Relaxed structures: Pm-3m TiIr3(111) on P63/mmc Ru(0001)

1 cell of TiIr3(111) on 4 of Ru(0001), with [01-1] along [11-20]; the film is strained by −0.6% and −0.6% in the plane and +0.4% along its normal. The learned potential PET-MAD placed the film on the substrate, for up to three pairs of terminations. DFT then relaxed up to 6 Å on each side of the interface, with the rest of the substrate held and the rest of the film rigid, and the same atoms of each slab alone.

The interface (18 Ir, 24 Ru and 6 Ti atoms), relaxed in r2SCAN+rVV10:
48
Lattice="5.3983 0 0 -2.6992 4.6751 0 0 0 38.4" pbc="T T F"
Ru 0.001 1.557 7.292
Ru 2.7 1.557 7.292
Ru -1.349 3.895 7.292
Ru 1.35 3.895 7.292
Ru 1.35 0.779 9.344
Ru 4.049 0.779 9.344
Ru 0 3.117 9.344
Ru 2.699 3.117 9.344
Ru -0.001 1.557 11.496
Ru 2.699 1.557 11.496
Ru -1.35 3.895 11.496
Ru 1.349 3.895 11.496
Ru 1.342 0.786 13.618
Ru 4.032 0.787 13.615
Ru -0.009 3.12 13.631
Ru 2.688 3.117 13.618
Ru -0.006 1.572 15.738
Ru -1.336 3.886 15.739
Ru 1.333 3.891 15.738
Ru 2.7 1.555 15.776
Ru 1.344 0.782 17.835
Ru 4.037 0.784 17.842
Ru 2.691 3.117 17.835
Ru -0.009 3.119 17.898
Ir -0.004 1.568 20.012
Ir -1.35 3.893 20.015
Ir 1.337 3.89 20.012
Ti 2.699 1.556 20.123
Ir 1.34 0.778 22.245
Ir 4.048 0.777 22.246
Ir 2.693 3.121 22.245
Ti -0.008 3.118 22.303
Ir 1.35 2.334 24.474
Ir 4.046 2.335 24.476
Ir -0.002 4.675 24.476
Ti 2.696 4.674 24.502
Ir 0.003 1.555 26.703
Ti 2.702 1.554 26.703
Ir -1.347 3.891 26.704
Ir 1.352 3.891 26.703
Ir 1.356 0.777 28.925
Ir 4.049 0.778 28.925
Ir 2.701 3.11 28.924
Ti -0.001 3.109 28.982
Ti -2.695 4.672 31.006
Ir -1.33 2.341 31.106
Ir 1.34 2.339 31.107
Ir 0.005 4.653 31.106

The strained slab of Pm-3m TiIr3(111) alone (18 Ir and 6 Ti atoms), relaxed in r2SCAN+rVV10:
24
Lattice="5.3983 0 0 -2.6992 4.6751 0 0 0 25.6" pbc="T T F"
Ir -0.015 1.592 7.304
Ti 2.688 1.557 7.332
Ir -1.353 3.89 7.296
Ir 1.306 3.88 7.304
Ti -0.011 3.116 9.445
Ir 1.347 0.783 9.464
Ir 4.031 0.782 9.46
Ir 2.688 3.105 9.464
Ir 1.343 2.334 11.678
Ir 4.04 2.333 11.683
Ir -0.008 4.674 11.683
Ti 2.695 4.67 11.725
Ir -0.003 1.554 13.91
Ti 2.696 1.552 13.911
Ir -1.352 3.889 13.911
Ir 1.347 3.889 13.91
Ir 1.35 0.775 16.132
Ir 4.043 0.776 16.133
Ir 2.695 3.109 16.132
Ti -0.007 3.108 16.189
Ti 2.697 4.671 18.213
Ir -1.335 2.34 18.313
Ir 1.335 2.338 18.314
Ir 0 4.652 18.314
